Relaxed structures from a DFT study of these cases:
- an O vacancy with added H near the interface of amorphous Al2O3 on amorphous InGa3Zn2O8
- an O vacancy near the interface of amorphous Al2O3 on amorphous InGa3Zn2O8

They can include metastable forms and reference structures, such as a clean host or a free molecule. Learned potentials proposed many of the starting structures, and made any amorphous part.

A periodic cell (Al52Ga30HIn10O157Zn20, charge +1), relaxed in r2SCAN:
270
Lattice="11 0 0 0 11 0 0 0 25.3497" pbc="T T T"
O 7.87 9.371 0.203
Ga 8.345 3.906 0.25
O 0.249 9.862 0.275
In 2.49 3.909 0.472
Zn 3.578 0.664 0.701
O 5.598 7.172 0.71
Zn 7.579 0.335 0.758
Ga 9.568 9.071 0.918
Ga 5.523 5.226 0.989
Ga 3.419 7.338 1.015
O 5.776 3.189 1.229
O 3.667 5.468 1.178
O 8.928 5.459 1.168
In 10.962 6.166 1.223
O 1.489 7.7 1.186
O 8.974 2.813 1.611
O 0.329 0.96 1.747
O 2.961 2.276 1.681
Zn 10.915 2.842 1.69
O 3.272 10.071 1.718
Zn 1.42 9.685 1.899
O 8.963 10.539 2.134
O 6.255 0.338 2.191
O 0.806 4.439 2.28
O 9.854 7.781 2.295
Ga 6.02 2.081 2.635
O 5.997 5.51 2.815
Zn 8.28 6.394 2.778
O 3.916 7.807 2.786
O 7.24 7.996 3.088
Ga 10.265 0.36 3.167
Zn 8.691 3.659 3.287
Ga 5.606 7.286 3.353
Ga 3.831 9.837 3.445
Ga 2.812 1.999 3.467
In 7.269 10.005 3.489
O 0.361 9.815 3.589
O 0.934 6.696 3.837
O 7.273 2.444 3.938
O 4.633 2.53 3.874
Zn 4.766 4.567 3.917
Ga 10.695 8.051 3.939
O 2.847 0.324 4.116
Ga 1.258 4.795 4.057
O 10.001 1.864 4.263
O 8.718 5.232 4.303
Zn 2.772 7.121 4.336
O 5.398 9.747 4.396
O 1.734 2.938 4.571
O 3.092 5.199 4.667
O 8.671 10.682 4.912
O 2.931 8.899 5.04
Zn 1.585 10.336 5.123
Ga 8.305 1.521 5.208
O 5.142 7.215 5.173
Ga 5.477 2.44 5.574
O 5.902 4.249 5.622
O 10.021 7.99 5.613
O 0.513 4.699 5.807
Zn 10.704 2.903 5.858
Ga 4.598 8.848 5.983
O 6.647 1.13 6.103
In 7.813 4.988 6.213
Zn 4.807 5.842 6.412
O 8.753 2.864 6.489
In 2.429 3.867 6.53
Zn 10.751 6.331 6.583
O 4.032 2.431 6.736
In 9.127 9.569 6.682
O 0.554 10.297 6.69
O 4.525 10.449 6.994
O 7.091 9.164 7.199
O 0.953 2.458 7.433
O 1.355 7.054 7.446
Ga 6.305 10.806 7.391
O 9.198 5.738 7.483
O 6.322 6.005 7.642
O 3.641 5.085 7.742
Zn 1.508 0.588 7.763
O 4.218 8.051 7.79
Ga 0.871 8.743 7.762
O 8.858 0.255 8.066
O 10.123 8.834 8.441
Ga 4.439 1.925 8.451
In 8.038 2.219 8.465
O 6.125 1.173 8.692
Zn 2.904 6.709 8.681
Ga 3.859 9.792 8.682
In 6.189 7.822 8.766
O 3.143 0.747 8.905
Ga 5.465 4.829 8.943
O 2.026 9.538 8.906
O 7.14 3.997 9.09
Ga 0.38 2.748 9.209
Zn 8.79 5.131 9.25
O 9.654 3.222 9.507
O 5.497 9.71 9.619
O 0.258 0.886 9.706
O 4.519 3.297 9.666
O 1.649 3.96 9.791
Ga 9.598 10.944 9.766
O 4.879 6.303 9.948
Ga 9.517 7.901 9.888
O 7.797 7.307 9.964
O 10.102 6.238 10.344
Zn 1.909 0.066 10.375
Zn 6.297 0.248 10.562
O 8.213 1.001 10.555
O 2.172 6.95 10.611
Ga 3.101 3.355 10.823
O 9.825 9.478 10.947
In 0.801 5.429 11.131
O 3.009 9.841 11.326
O 2.463 1.774 11.543
In 9.14 2.603 11.632
Zn 7.843 6.317 11.724
Ga 4.434 6.386 11.741
O 0.006 3.546 11.943
Ga 2.224 8.32 11.885
O 5.321 1.051 12.046
O 3.534 4.694 12.037
O 8.239 4.477 12.139
O 6.081 6.916 12.393
Zn 3.683 0.195 12.538
O 10.309 1.132 12.816
Ga 1.095 1.578 12.82
Ga 9.872 9.101 12.784
O 8.509 7.857 12.933
O 3.511 7.493 12.973
O 0.656 8.339 12.973
O 0.668 5.65 13.255
Ga 6.192 1.896 13.386
O 1.972 0.087 13.528
Ga 6.747 8.26 13.508
O 8.039 2.136 13.61
Al 0.074 4.068 13.649
O 6.004 3.707 13.658
Al 7.839 4.114 13.825
Zn 4.131 4.182 13.766
O 6.579 10.057 13.755
O 1.306 2.886 14.075
Al 0.749 7.058 14.244
O 9.745 10.054 14.351
Ga 9.46 0.975 14.556
O 9.578 4.039 14.579
O 7.536 5.643 14.764
Al 3.782 7.524 14.802
O 4.256 5.737 15.034
O 5.545 1.391 15.102
O 5.804 7.653 15.08
O 3.376 9.315 15.106
Al 2.015 10.493 15.167
O 2.129 6.815 15.263
O 10.358 7.295 15.267
Al 6.502 10.872 15.286
O 3.339 3.455 15.504
Al 5.941 5.81 15.636
Al 8.796 6.515 15.721
Al 1.519 2.552 15.84
Al 9.983 9.013 15.801
O 8.109 0.371 15.889
O 10.582 1.914 15.897
Al 2.616 5.165 15.896
O 2.332 0.98 16.051
O 8.335 8.265 16.083
O 0.665 9.689 16.083
Al 4.856 2.732 16.157
O 0.933 4.315 16.158
Al 9.859 3.573 16.361
O 5.889 4.158 16.483
O 5.777 9.854 16.509
Al 6.644 8.273 16.715
Al 4.111 9.393 16.735
O 8.171 2.882 16.925
O 9.097 5.213 16.916
O 4.159 7.69 17.049
O 6.786 6.454 17.157
Al 8.079 1.22 17.454
Al 7.339 4.376 17.545
O 2.745 5.349 17.648
O 4.421 1.966 17.651
O 2.947 10.211 17.66
O 1.665 2.552 17.823
Al 1.183 9.618 17.824
Al 2.792 1.044 17.919
O 10.411 3.464 18.179
Al 1.283 4.372 18.202
Al 3.002 7.016 18.18
O 6.651 0.657 18.336
O 1.513 7.946 18.26
O 10.324 9.088 18.29
O 9.466 0.82 18.485
Al 0.043 1.803 18.495
O 6.979 8.602 18.452
O 0.993 0.228 18.626
O 0.203 5.726 18.674
Al 9.542 5.064 18.807
Al 7.336 6.897 18.9
Al 10.871 7.443 19.032
Al 5.247 1.598 19.203
O 9.064 6.793 19.213
Al 6.49 10.115 19.371
Al 9.549 10.271 19.393
O 3.509 0.988 19.676
O 4.853 9.389 19.679
O 3.573 6.859 19.834
O 6.07 6.425 20.048
O 6.087 2.948 20.144
O 1.956 4.321 20.07
O 0.5 1.964 20.265
O 8.043 10.118 20.264
H 9.845 3.357 20.363
Al 1.063 0.196 20.503
O 9.533 4.262 20.53
O 5.804 0.503 20.632
Al 6.112 4.716 20.575
O 2.214 9.808 20.61
O 0.392 7.479 20.738
Al 5.027 7.862 20.658
Al 3.904 10.53 20.691
Al 3.038 5.529 20.827
O 10.527 10.361 20.822
Al 1.414 3.086 21.217
O 4.43 4.595 21.396
Al 6.636 1.844 21.513
Al 1.904 8.244 21.564
O 6.388 8.51 21.639
Al 0.326 5.934 21.716
O 3.728 8.296 21.911
Al 7.694 9.559 21.909
O 8.306 2.338 22.06
O 7.191 4.892 22.053
O 2.03 6.298 22.062
Al 8.844 4.232 22.224
O 1.085 0.453 22.295
O 2.724 2.506 22.297
O 0.439 4.097 22.315
O 9.753 6.046 22.52
O 4.005 10.989 22.504
Al 10.715 10.19 22.618
Al 4.187 3.42 22.713
O 9.192 9.046 22.717
O 7.163 0.068 22.885
O 5.678 2.482 22.867
O 0.933 8.861 23.042
Al 2.556 0.852 23.075
O 5.022 6.368 23.415
Al 8.476 1.279 23.494
Al 6.597 5.772 23.483
Al 9.289 7.444 23.497
Al 4.281 7.91 23.512
Al 5.439 10.805 23.572
O 10.005 0.451 23.894
Al 0.087 3.938 24.05
O 9.317 3.89 23.965
O 7.641 7.09 24.052
O 5.452 9.138 24.166
O 4.079 3.496 24.465
O 2.137 0.531 24.719
O 2.948 8.017 24.651
Al 5.742 2.607 24.8
O 6.668 4.569 24.843
Al 1.122 8.374 24.783
O 5.155 0.879 24.932
O 7.58 1.918 24.886
O 10.352 7.635 24.912
O 0.527 2.568 25.044
O 0.96 5.154 24.95
Al 6.653 8.195 25.088
Al 0.425 0.728 25.241

A periodic cell (Al52Ga30HIn10O157Zn20, charge +3), relaxed in HSE06:
270
Lattice="11 0 0 0 11 0 0 0 25.3497" pbc="T T T"
O 5.389 7.088 0.132
O 7.83 9.399 0.19
Ga 8.245 3.999 0.263
O 0.22 9.911 0.306
In 2.448 3.857 0.432
Zn 7.499 0.338 0.66
Zn 3.584 0.66 0.694
Ga 5.445 5.244 0.891
Ga 9.525 9.111 0.951
O 3.595 5.431 1.127
O 8.841 5.563 1.067
Ga 3.234 7.269 1.061
O 5.842 3.251 1.158
O 1.391 7.733 1.237
In 10.885 6.193 1.254
O 8.934 2.916 1.581
O 2.973 2.283 1.669
Zn 10.868 2.881 1.699
O 3.228 10.104 1.748
O 0.296 1.01 1.768
Zn 1.375 9.749 1.931
O 8.931 10.586 2.109
O 6.232 0.402 2.159
O 0.694 4.495 2.312
O 9.783 7.814 2.331
Ga 6.013 2.145 2.595
O 5.921 5.638 2.68
Zn 8.178 6.445 2.731
O 3.889 7.785 2.723
O 7.11 8.077 2.824
Ga 10.21 0.398 3.177
Zn 8.67 3.682 3.31
Ga 5.557 7.383 3.411
In 7.239 10.045 3.424
Ga 2.811 2.035 3.462
Ga 3.804 9.893 3.461
O 0.309 9.861 3.609
O 4.623 2.603 3.818
O 7.239 2.487 3.919
Zn 4.752 4.655 3.865
O 0.863 6.743 3.88
Ga 10.633 8.096 3.963
O 2.852 0.371 4.148
Ga 1.216 4.829 4.059
O 9.938 1.909 4.259
O 8.61 5.301 4.259
Zn 2.713 7.148 4.295
O 5.393 9.648 4.33
O 1.722 2.975 4.547
O 3.053 5.244 4.596
O 8.612 10.709 4.877
O 2.929 8.915 4.997
Zn 1.568 10.344 5.121
Ga 8.241 1.544 5.2
O 5.155 7.198 5.206
Ga 5.445 2.497 5.527
O 5.867 4.306 5.568
O 9.937 8.046 5.629
O 0.453 4.709 5.786
Zn 10.627 2.931 5.889
O 6.569 1.138 6.032
Ga 4.566 8.822 5.989
In 7.762 5.019 6.18
O 8.67 2.889 6.489
In 2.372 3.864 6.492
Zn 4.752 5.821 6.465
Zn 10.694 6.357 6.553
O 4.022 2.48 6.706
In 9.076 9.624 6.681
O 0.523 10.324 6.686
O 4.496 10.435 6.958
O 7.063 9.195 7.207
Ga 6.263 10.836 7.346
O 0.919 2.471 7.423
O 9.135 5.755 7.451
O 1.215 7.129 7.475
O 3.466 5.13 7.688
O 6.275 5.965 7.693
Zn 1.497 0.606 7.758
O 4.188 8.043 7.79
Ga 0.789 8.815 7.807
O 8.844 0.301 8.034
Ga 4.429 1.962 8.412
In 8.041 2.226 8.494
Zn 2.78 6.712 8.643
O 10.059 8.99 8.563
O 6.114 1.2 8.652
Ga 3.842 9.802 8.653
In 6.158 7.835 8.77
O 3.145 0.78 8.878
O 2.015 9.584 8.883
Ga 5.548 4.837 9.059
Ga 0.378 2.73 9.205
O 7.18 3.989 9.211
Zn 8.832 5.109 9.215
O 9.667 3.22 9.519
O 4.491 3.341 9.62
O 5.465 9.723 9.593
O 0.249 0.873 9.699
Ga 9.614 10.882 9.723
O 1.604 3.955 9.832
O 4.903 6.306 9.999
O 7.734 7.39 10.031
Ga 9.459 7.947 9.967
Zn 1.928 0.096 10.364
O 10.01 6.255 10.39
Zn 6.314 0.241 10.52
O 8.246 0.983 10.535
O 2.031 6.946 10.565
Ga 3.086 3.371 10.805
In 0.718 5.42 11.138
O 9.77 9.48 11.064
O 2.961 9.822 11.323
O 2.475 1.785 11.557
In 9.167 2.549 11.64
Zn 7.9 6.285 11.735
Ga 4.514 6.327 11.784
Ga 2.185 8.285 11.833
O 10.992 3.528 11.976
O 3.574 4.667 12.038
O 5.377 0.974 12.063
O 8.301 4.444 12.2
Zn 3.715 0.147 12.502
O 6.141 6.798 12.516
O 10.349 1.109 12.904
Ga 1.136 1.562 12.861
O 3.521 7.479 12.895
Ga 9.875 9.078 12.898
O 0.668 8.332 13.009
O 8.566 7.755 13.086
O 0.654 5.646 13.28
Ga 6.226 1.812 13.412
O 2.045 0.092 13.558
O 8.072 2.107 13.648
O 6.014 3.633 13.628
Ga 6.796 8.2 13.574
Al 0.074 4.057 13.663
Al 7.861 4 13.829
Zn 4.119 4.063 13.751
O 6.653 9.983 13.813
O 1.299 2.881 14.112
Al 0.755 7.059 14.268
O 9.774 9.998 14.507
Ga 9.523 0.934 14.626
O 9.623 4.058 14.67
Al 3.755 7.496 14.681
O 7.559 5.397 15.02
O 4.168 5.695 14.952
O 5.552 1.282 15.109
O 5.788 7.545 15.095
O 3.439 9.255 15.115
Al 2.082 10.464 15.171
O 2.143 6.834 15.281
Al 6.569 10.787 15.346
O 10.416 7.283 15.369
O 3.317 3.418 15.517
Al 5.796 5.756 15.577
Al 8.877 6.51 15.744
O 8.136 0.427 15.916
Al 1.568 2.529 15.866
Al 2.618 5.173 15.917
O 10.639 1.914 15.983
Al 10.036 8.975 16.003
O 2.378 0.949 16.077
Al 4.806 2.609 16.126
O 0.79 9.624 16.101
O 0.958 4.316 16.214
O 8.304 8.137 16.195
O 5.822 4.026 16.342
Al 10.02 3.598 16.423
O 5.871 9.737 16.551
Al 4.192 9.341 16.717
Al 7.436 4.515 16.835
Al 6.578 8.044 16.853
O 8.233 2.965 16.995
O 9.113 5.255 17.06
O 6.617 6.179 17.164
O 4.34 7.693 17.223
Al 8.095 1.274 17.467
O 4.432 1.948 17.67
O 2.837 5.372 17.673
O 3.086 10.205 17.681
O 1.711 2.545 17.832
Al 1.343 9.621 17.813
Al 2.828 1.031 17.942
O 10.493 3.525 18.238
Al 1.376 4.371 18.228
O 10.354 9.088 18.152
O 6.666 0.636 18.284
Al 3.16 7.009 18.305
O 1.681 7.999 18.407
O 9.493 0.85 18.469
Al 0.081 1.819 18.506
O 6.901 8.507 18.541
O 1.031 0.198 18.601
O 0.361 5.836 18.576
H 6.23 5.857 18.685
Al 9.782 5.154 18.862
Al 10.978 7.512 19.025
Al 5.289 1.587 19.19
O 9.157 6.872 19.221
Al 6.452 10.112 19.339
Al 9.595 10.292 19.321
O 6.512 5.821 19.647
O 3.533 0.962 19.681
Al 7.57 7.368 19.693
O 3.861 6.711 19.95
O 4.939 9.286 20.023
O 6.234 2.882 20.108
O 1.963 4.278 20.069
O 0.549 1.896 20.244
O 8.065 10.05 20.167
Al 1.057 0.161 20.491
O 5.823 0.482 20.537
O 9.801 4.739 20.588
O 2.194 9.778 20.627
Al 3.861 10.52 20.713
Al 6.079 4.484 20.771
O 0.289 7.53 20.761
O 10.511 10.334 20.787
Al 3.029 5.457 20.879
Al 4.935 7.79 21.059
Al 1.345 3.056 21.217
O 6.876 8.029 21.233
O 4.408 4.459 21.436
Al 0.137 5.845 21.543
Al 6.757 1.642 21.556
Al 1.792 8.234 21.65
Al 7.738 9.534 21.841
O 1.904 6.256 21.947
O 8.386 2.367 21.984
O 7.271 4.887 22.036
Al 8.979 4.253 22.093
O 3.579 8.346 22.108
O 1.038 0.419 22.285
O 2.656 2.458 22.297
O 0.39 4.006 22.349
O 3.971 0.04 22.479
Al 10.673 10.239 22.626
Al 4.159 3.243 22.697
O 5.196 6.643 22.71
O 9.186 9.085 22.732
O 7.022 10.99 22.652
O 5.703 2.406 22.807
O 9.817 6 22.756
Al 2.494 0.816 23.069
O 0.846 8.877 23.095
Al 6.624 5.869 23.375
Al 9.331 7.486 23.538
Al 5.423 10.861 23.497
Al 8.832 1.834 23.621
Al 4.265 7.854 23.674
O 10.051 0.584 23.935
O 9.314 3.656 23.946
O 7.643 7.17 23.975
O 5.492 9.157 23.982
Al 0.092 3.997 24.068
O 4.094 3.482 24.425
O 2.127 0.537 24.724
O 6.615 4.656 24.723
O 2.862 7.949 24.699
O 7.553 1.947 24.831
Al 5.759 2.594 24.751
Al 1.048 8.412 24.831
O 5.168 0.868 24.912
O 0.925 5.195 24.999
O 10.296 7.71 24.991
Al 6.652 8.249 24.995
O 0.584 2.627 25.074
Al 0.435 0.764 25.278

A periodic cell (Al52Ga30HIn10O157Zn20, charge +3), relaxed in HSE06:
270
Lattice="11 0 0 0 11 0 0 0 25.3497" pbc="T T T"
O 5.395 7.095 0.177
O 7.829 9.391 0.195
Ga 8.251 4 0.259
O 0.229 9.908 0.307
In 2.46 3.854 0.415
Zn 7.484 0.327 0.653
Zn 3.585 0.66 0.695
Ga 5.453 5.239 0.894
Ga 9.529 9.11 0.949
Ga 3.267 7.269 1.043
O 3.602 5.424 1.128
O 8.848 5.564 1.066
O 5.839 3.244 1.157
O 1.411 7.727 1.228
In 10.895 6.195 1.254
O 8.937 2.919 1.58
O 2.973 2.286 1.668
Zn 10.874 2.889 1.69
O 0.299 1.016 1.762
O 3.233 10.108 1.756
Zn 1.385 9.725 1.929
O 8.934 10.581 2.113
O 6.235 0.399 2.166
O 0.686 4.501 2.325
O 9.794 7.814 2.332
Ga 6.017 2.143 2.596
O 5.928 5.626 2.688
Zn 8.192 6.444 2.73
O 3.898 7.784 2.721
O 7.122 8.072 2.847
Ga 10.22 0.401 3.164
Zn 8.671 3.685 3.306
Ga 5.563 7.371 3.403
In 7.244 10.044 3.428
Ga 2.808 2.041 3.461
Ga 3.812 9.908 3.467
O 0.314 9.862 3.607
O 4.625 2.602 3.82
O 7.241 2.487 3.923
Zn 4.749 4.65 3.864
O 0.871 6.749 3.889
Ga 10.636 8.1 3.966
Ga 1.218 4.837 4.066
O 2.851 0.38 4.155
O 9.943 1.901 4.26
O 8.618 5.3 4.262
Zn 2.723 7.155 4.282
O 5.396 9.674 4.344
O 1.724 2.982 4.552
O 3.059 5.249 4.614
O 8.604 10.708 4.893
O 2.933 8.921 4.995
Zn 1.568 10.344 5.118
Ga 8.247 1.546 5.201
O 5.158 7.209 5.201
Ga 5.446 2.5 5.529
O 5.867 4.309 5.572
O 9.946 8.052 5.636
O 0.463 4.715 5.798
Zn 10.639 2.932 5.879
Ga 4.57 8.832 5.984
O 6.577 1.155 6.053
In 7.764 5.021 6.179
O 8.681 2.892 6.488
In 2.382 3.875 6.498
Zn 4.756 5.834 6.454
Zn 10.697 6.361 6.558
O 4.022 2.482 6.711
In 9.073 9.623 6.687
O 0.536 10.325 6.694
O 4.496 10.44 6.966
O 7.061 9.198 7.218
Ga 6.264 10.84 7.347
O 0.92 2.477 7.427
O 9.132 5.765 7.453
O 1.218 7.125 7.487
Zn 1.504 0.618 7.746
O 3.499 5.127 7.707
O 6.275 5.98 7.69
O 4.186 8.047 7.787
Ga 0.793 8.815 7.813
O 8.838 0.302 8.044
Ga 4.426 1.956 8.415
In 8.029 2.229 8.485
Zn 2.789 6.719 8.646
O 10.06 8.989 8.565
O 6.107 1.193 8.664
Ga 3.84 9.8 8.656
In 6.154 7.839 8.772
O 3.135 0.778 8.879
O 2.017 9.568 8.902
Ga 5.513 4.841 9.031
Ga 0.362 2.729 9.203
O 7.156 3.992 9.186
Zn 8.812 5.108 9.207
O 9.651 3.221 9.522
O 4.482 3.333 9.626
O 5.453 9.719 9.61
O 0.238 0.877 9.71
Ga 9.603 10.887 9.734
O 1.589 3.953 9.835
O 4.898 6.308 10.003
O 7.725 7.402 10.042
Ga 9.453 7.948 9.964
Zn 1.916 0.088 10.36
O 9.995 6.253 10.391
Zn 6.304 0.242 10.529
O 8.234 0.984 10.548
O 2.031 6.944 10.571
Ga 3.073 3.367 10.803
In 0.708 5.422 11.133
O 9.758 9.478 11.07
O 2.955 9.829 11.336
O 2.462 1.784 11.56
In 9.152 2.554 11.64
Zn 7.888 6.288 11.725
Ga 4.506 6.324 11.787
Ga 2.186 8.287 11.831
O 10.971 3.534 11.984
O 3.564 4.663 12.036
O 5.368 0.992 12.072
O 8.279 4.45 12.206
Zn 3.702 0.163 12.505
O 6.132 6.783 12.536
O 10.332 1.107 12.907
Ga 1.12 1.562 12.86
O 3.515 7.478 12.903
Ga 9.868 9.072 12.902
O 0.664 8.335 13.005
O 8.565 7.737 13.101
O 0.662 5.649 13.275
Ga 6.213 1.843 13.414
O 2.032 0.099 13.564
Ga 6.795 8.187 13.58
O 8.06 2.128 13.658
O 5.997 3.661 13.662
Al 0.07 4.066 13.668
Zn 4.079 4.055 13.749
Al 7.851 4.011 13.836
O 6.64 9.97 13.811
O 1.295 2.886 14.107
Al 0.758 7.064 14.258
O 9.768 9.985 14.515
Ga 9.519 0.921 14.629
O 9.614 4.113 14.68
Al 3.736 7.499 14.692
O 4.147 5.696 14.947
O 5.542 1.297 15.108
O 7.533 5.388 15.072
O 5.811 7.526 15.122
O 3.438 9.259 15.113
Al 2.081 10.469 15.175
O 2.131 6.838 15.287
Al 6.551 10.8 15.329
O 10.432 7.277 15.373
O 3.305 3.422 15.521
Al 5.768 5.734 15.56
Al 8.912 6.478 15.726
O 8.124 0.412 15.907
Al 1.557 2.526 15.864
Al 2.593 5.175 15.921
O 10.631 1.917 15.956
Al 10.046 8.966 16.017
O 2.378 0.954 16.078
Al 4.788 2.61 16.138
O 0.791 9.626 16.101
O 0.937 4.312 16.206
O 8.31 8.097 16.187
Al 10.024 3.593 16.426
O 5.801 4.036 16.378
O 5.857 9.749 16.537
Al 4.18 9.336 16.724
Al 7.44 4.465 16.827
Al 6.603 8.101 16.828
O 8.235 2.932 16.964
O 9.079 5.247 17.077
O 6.569 6.184 17.202
O 4.31 7.681 17.204
Al 8.088 1.25 17.464
O 4.423 1.945 17.679
O 2.818 5.368 17.67
O 3.075 10.204 17.679
O 1.696 2.546 17.831
Al 1.335 9.62 17.817
Al 2.818 1.029 17.951
O 10.34 9.086 18.135
O 10.474 3.517 18.24
Al 1.365 4.37 18.243
H 6.266 6.019 18.183
O 6.658 0.626 18.281
Al 3.139 7.006 18.306
O 1.659 7.994 18.399
O 9.493 0.842 18.46
Al 0.072 1.819 18.522
O 6.915 8.502 18.527
O 1.026 0.2 18.599
O 0.341 5.829 18.563
Al 9.763 5.154 18.881
Al 10.959 7.503 19.027
Al 5.284 1.583 19.201
O 9.15 6.872 19.227
Al 6.453 10.101 19.344
Al 9.588 10.285 19.322
O 6.501 5.833 19.612
O 3.523 0.954 19.685
Al 7.526 7.304 19.691
O 3.828 6.718 19.945
O 4.928 9.278 19.985
O 6.231 2.877 20.114
O 1.956 4.28 20.07
O 8.062 10.067 20.168
O 0.549 1.894 20.252
Al 1.061 0.157 20.492
O 5.818 0.471 20.54
O 9.806 4.728 20.601
O 2.189 9.769 20.615
Al 6.096 4.53 20.703
Al 3.861 10.503 20.712
O 0.292 7.515 20.759
O 10.515 10.326 20.781
Al 3.034 5.452 20.883
Al 4.944 7.775 21.025
Al 1.353 3.053 21.222
O 6.86 8.046 21.224
O 4.42 4.46 21.419
Al 6.755 1.648 21.549
Al 0.142 5.834 21.557
Al 1.796 8.224 21.639
Al 7.739 9.532 21.836
O 8.389 2.358 21.982
O 7.263 4.864 22.041
O 1.911 6.255 21.955
Al 8.962 4.243 22.093
O 3.591 8.354 22.077
O 1.044 0.413 22.284
O 2.671 2.454 22.29
O 0.412 4.009 22.356
O 3.972 0.028 22.478
Al 10.676 10.23 22.623
Al 4.178 3.246 22.68
O 5.189 6.639 22.72
O 9.188 9.078 22.728
O 7.03 10.986 22.655
O 5.702 2.379 22.816
O 9.82 5.993 22.767
Al 2.501 0.816 23.066
O 0.853 8.872 23.089
Al 6.621 5.856 23.363
Al 9.327 7.48 23.541
Al 5.429 10.864 23.493
Al 8.83 1.821 23.618
Al 4.261 7.871 23.643
O 10.056 0.577 23.933
O 9.316 3.647 23.944
O 7.636 7.163 23.972
O 5.491 9.157 23.984
Al 0.091 3.997 24.068
O 4.101 3.48 24.413
O 2.133 0.539 24.721
Al 5.76 2.585 24.75
O 6.618 4.656 24.728
O 2.871 7.951 24.685
O 7.556 1.941 24.834
Al 1.055 8.408 24.825
O 5.174 0.857 24.921
O 0.929 5.192 25.003
O 10.299 7.711 24.991
Al 6.648 8.243 24.995
O 0.588 2.627 25.07
Al 0.44 0.762 25.275
